Relaxed point defects in La15AgO24 (I4/m)

Each is one defect in a periodic cell, named by the atoms that it adds and removes. Nearby atoms may have rearranged, and its site needn't be the most stable one. Unless it was free, the lattice is the bulk crystal's, which may come from another functional.

La in place of one O atom (Ag2La31O47, charge +5), relaxed in r2SCAN:
80
Lattice="0 0 9.5598 0 -11.9331 0 11.9331 0 0" pbc="T T T"
O 7.554 -4.791 0.013
O 4.664 -4.41 0.049
La 11.924 -0.051 0.05
La 6.002 -0.012 0.028
La 9.089 -9.33 0.054
O 7.237 -7.532 0.054
O 4.365 -7.199 0.141
O 10.322 -7.074 0.119
Ag 5.944 -5.98 0.073
La 9.364 -2.845 0.069
La 2.915 -2.55 0.083
O 7.155 -2.019 0.075
O 1.712 -5.711 0.177
O 7.508 -10.54 1.502
O 1.618 -10.363 1.52
O 10.524 -10.362 1.545
O 4.417 -1.348 1.502
O 1.431 -1.506 1.558
O 10.363 -1.345 1.561
La 11.885 -6.007 1.701
O 10.405 -4.307 1.749
La 5.85 -8.879 2.013
La 8.6 -6.09 1.98
La 6.082 -3.045 2.049
La 3.277 -5.925 2.134
La 9.003 -11.769 2.846
La 2.921 -0.106 2.82
La 0.11 -9.31 2.914
La 11.736 -2.639 2.967
O 1.491 -7.389 3.198
O 1.395 -4.503 3.193
O 7.428 -7.559 3.301
O 10.465 -7.276 3.262
O 7.463 -4.56 3.319
O 4.495 -4.384 3.341
O 4.6 -10.378 3.377
O 4.549 -7.397 3.385
O 7.335 -1.526 3.354
Ag 11.926 -11.898 4.828
O 7.949 -10.673 4.838
O 1.549 -10.58 4.806
O 10.744 -10.283 4.778
La 3.469 -8.854 4.831
La 8.894 -8.494 4.818
La 0.089 -5.923 4.826
O 10.805 -4.033 4.827
La 3.057 -3.405 4.841
La 8.519 -3.101 4.823
O 3.973 -1.255 4.769
O 10.341 -1.182 4.837
La 5.973 -0.005 4.843
La 5.991 -5.969 4.851
O 1.19 -1.56 4.892
O 4.57 -10.415 6.318
O 4.522 -7.378 6.335
O 7.492 -4.572 6.341
O 7.342 -1.534 6.33
O 7.475 -7.538 6.361
O 10.677 -7.301 6.409
O 4.498 -4.386 6.359
O 1.371 -4.775 6.521
La 11.718 -2.72 6.748
La 9.014 -11.796 6.805
La 0.127 -9.388 6.752
La 2.898 -0.242 6.784
O 1.667 -7.772 7.491
La 5.904 -8.902 7.593
La 6.104 -3.085 7.646
La 8.64 -6.051 7.689
La 3.335 -5.898 7.699
O 10.408 -4.346 7.975
O 1.564 -10.665 8.09
O 7.523 -10.557 8.137
O 10.529 -10.361 8.097
La 11.927 -6.122 8.134
O 1.454 -1.69 8.098
O 4.416 -1.414 8.145
O 10.385 -1.362 8.11
La 2.661 -9.148 9.411
O 4.749 -9.971 9.556

La in place of one O atom (Ag2La31O47, charge +2, atomic moments summing to 0.9 μB), loosely relaxed in r2SCAN:
80
Lattice="0 0 9.5598 0 -11.9331 0 11.9331 0 0" pbc="T T T"
Ag 5.866 -5.773 0
O 1.962 -4.773 0.002
La 6.018 -11.872 0.068
La 11.925 -11.835 0.088
La 9.098 -9.324 0.106
O 4.171 -6.94 0.078
O 7.153 -1.967 0.092
La 2.673 -9.125 0.186
O 10.729 -4.45 0.954
O 1.447 -1.598 1.141
La 0.112 -6.58 1.356
O 4.44 -1.533 1.384
O 10.374 -1.417 1.484
O 1.625 -10.674 1.585
O 7.588 -10.563 1.554
O 10.648 -10.352 1.7
La 8.692 -5.979 1.677
La 5.963 -8.805 1.879
O 1.893 -7.852 2.079
La 3.292 -5.802 2.073
La 6.126 -2.979 2.118
La 11.925 -2.969 2.491
La 2.906 -0.353 2.776
La 9.144 -11.826 2.853
O 1.226 -5.056 2.974
O 4.7 -10.477 3.135
O 7.593 -7.481 3.101
O 10.717 -7.334 3.079
La 0.401 -9.427 3.178
O 4.658 -7.338 3.229
O 7.595 -4.532 3.181
O 7.344 -1.509 3.347
O 4.507 -4.351 3.545
O 1.26 -1.868 4.307
O 10.762 -3.908 4.419
O 1.911 -10.823 4.643
La 6.142 -6.052 4.634
La 6.039 -11.815 4.744
La 3.523 -8.818 4.655
La 9.032 -8.478 4.668
Ag 0.118 -0.03 4.747
O 8.052 -10.612 4.753
La 11.896 -5.963 4.804
La 8.576 -3.085 4.824
O 4.094 -1.267 4.848
O 10.214 -1.096 4.894
O 10.881 -10.135 5.051
O 1.325 -7.944 5.142
La 3.075 -3.296 5.154
O 4.743 -10.279 6.136
O 7.485 -7.542 6.123
O 4.514 -7.273 6.234
O 7.28 -4.557 6.204
La 11.68 -2.528 6.339
O 7.473 -1.477 6.335
O 10.468 -7.12 6.363
O 1.207 -4.709 6.438
La 3.025 -11.854 6.74
La 9.167 -11.635 6.731
La 0.138 -8.981 6.975
O 4.094 -3.971 7.181
O 1.723 -1.782 7.393
O 10.124 -4.09 7.452
La 5.987 -8.811 7.552
La 8.585 -6.11 7.58
La 6.202 -2.921 7.599
La 3.123 -6.055 7.661
O 10.562 -1.257 8.009
O 1.633 -10.487 8.125
O 7.552 -10.531 8.124
O 4.609 -1.1 8.064
O 10.552 -10.3 8.192
La 11.833 -5.327 8.309
O 1.219 -7.443 8.53
La 2.929 -2.563 9.192
O 7.34 -7.691 9.445
La 9.364 -2.728 9.385
O 4.869 -9.816 9.468
O 10.172 -7.005 9.454
O 7.631 -4.684 9.456
